Relaxed surfaces of WLaB4 (P6/mmm)

Miller indices refer to the conventional cell with roughly a = 3.2 Å, c = 7.2 Å. A slab's termination, or an adsorbate's site, needn't be the most stable one. Unless it was free, the lattice is the bulk crystal's, which may come from another functional.

A (0001) slab (16 B, 4 La and 4 W atoms), relaxed in r2SCAN:
24
Lattice="3.1139 0 0 0 5.3934 0 0 0 31.0419" pbc="T T F"
La 0 0 8.086
B 1.557 0.949 10.016
B 1.557 4.445 10.016
B 0 1.814 10.073
B 0 3.579 10.073
W 0 0 11.655
W 1.557 2.697 11.69
B 1.557 0.895 13.264
B 0 1.793 13.282
B 0 3.601 13.282
B 1.557 4.498 13.264
La 0 0 15.544
La 1.557 2.697 15.498
B 1.557 0.904 17.76
B 0 1.802 17.778
B 0 3.592 17.778
B 1.557 4.489 17.76
W 0 0 19.352
W 1.557 2.697 19.387
B 1.557 0.882 20.969
B 0 1.748 21.026
B 0 3.645 21.026
B 1.557 4.511 20.969
La 1.557 2.697 22.956

A (0001) slab (8 B, 2 La and 2 W atoms), relaxed in r2SCAN with the first 4 atoms held:
12
Lattice="3.1139 0 0 -1.5569 2.6967 0 0 0 28.7986" pbc="T T F"
W 0 0 11.67
B 1.557 0.899 13.278
B 0 1.798 13.278
La 0 0 15.521
La 0 0 8.035
B 1.557 0.899 10.088
B 0 1.798 10.088
B 1.557 0.899 17.75
B 0 1.798 17.75
W 0 0 19.343
B 1.557 0.899 20.961
B 0 1.798 20.961
